Relaxed surfaces of AsP3S6 (P21/m)

Miller indices refer to the conventional cell with roughly a = 6.5 Å, b = 10.4 Å, c = 6.6 Å, beta = 91.4°. A slab's termination, or an adsorbate's site, needn't be the most stable one. Unless it was free, the lattice is the bulk crystal's, which may come from another functional.

A (011) slab (4 As, 12 P and 24 S atoms), relaxed in r2SCAN+rVV10:
40
Lattice="6.4997 0 0 -0.1692 12.2872 0 0 0 29.975" pbc="T T F"
S 4.003 1.661 6.998
P 4.482 0.784 8.626
S 3.287 11.216 8.934
P 6.274 11.972 8.958
S 5.121 8.647 10.066
P 4.916 10.576 10.111
S 4.261 2.058 10.285
S 0.886 0.742 10.433
As 5.633 1.197 11.853
S 4.754 11.355 12.061
S 1.645 9.556 12.187
As 0.571 7.553 12.345
S 4.921 5.031 12.484
S 5.263 8.309 13.537
S 1.615 0.08 13.997
S 1.638 6.601 14.142
P 1.36 10.437 14.059
P 4.98 4.312 14.285
S 3.617 2.691 14.49
P 0.172 2.965 14.916
P 6.159 9.322 15.059
S 2.713 9.596 15.485
P 1.351 7.975 15.69
S 4.693 5.686 15.833
P 4.97 1.85 15.916
S 4.715 12.207 15.978
S 1.068 3.978 16.438
S 1.409 7.256 17.491
As 5.76 4.735 17.63
S 4.685 2.731 17.788
S 1.577 0.932 17.914
As 0.697 11.09 18.122
S 5.445 11.545 19.542
S 2.069 10.229 19.69
P 1.414 1.711 19.864
S 1.209 3.64 19.909
P 0.056 0.316 21.017
S 3.044 1.071 21.041
P 1.848 11.504 21.349
S 2.328 10.627 22.977

A (100) slab (6 As, 18 P and 36 S atoms), relaxed in r2SCAN+rVV10 with the first 22 atoms held:
60
Lattice="6.6049 0 0 0 10.3624 0 0 0 32.5434" pbc="T T F"
S 5.558 2.591 12.608
S 0.88 7.772 13.438
S 3.627 6.022 14.582
S 3.627 9.521 14.582
S 0.556 0.503 14.683
S 0.556 4.679 14.683
P 1.585 6.315 14.802
P 1.585 9.228 14.802
S 3.2 2.591 15.098
As 4.535 7.772 15.708
P 4.986 2.591 16.064
P 1.286 7.772 16.48
As 1.737 2.591 16.835
S 3.071 7.772 17.445
P 4.687 1.134 17.741
P 4.687 4.047 17.741
S 5.715 5.684 17.86
S 5.715 9.86 17.86
S 2.645 0.841 17.962
S 2.645 4.34 17.962
S 5.391 2.591 19.106
S 0.714 7.772 19.935
S 1.107 7.772 6.671
S 0.695 0.509 7.914
S 0.695 4.672 7.914
S 3.795 5.997 7.914
S 3.795 9.547 7.914
P 1.732 6.302 8.074
P 1.732 9.241 8.074
S 3.382 2.591 8.549
As 4.694 7.772 9.018
P 5.172 2.591 9.508
P 1.423 7.772 9.773
As 1.904 2.591 10.304
S 3.201 7.772 10.76
P 4.879 1.124 11.207
P 4.879 4.057 11.207
S 5.91 5.698 11.299
S 5.91 9.846 11.299
S 2.816 0.825 11.412
S 2.816 4.356 11.412
S 3.456 6.007 21.131
S 3.456 9.537 21.131
S 0.361 0.516 21.244
S 0.361 4.665 21.244
P 1.393 6.305 21.337
P 1.393 9.239 21.337
S 3.071 2.591 21.784
As 4.367 7.772 22.239
P 4.849 2.591 22.77
P 1.099 7.772 23.035
As 1.578 2.591 23.525
S 2.889 7.772 23.995
P 4.539 1.121 24.469
P 4.539 4.06 24.469
S 2.477 0.816 24.629
S 2.477 4.366 24.629
S 5.577 5.69 24.63
S 5.577 9.854 24.63
S 5.165 2.591 25.872
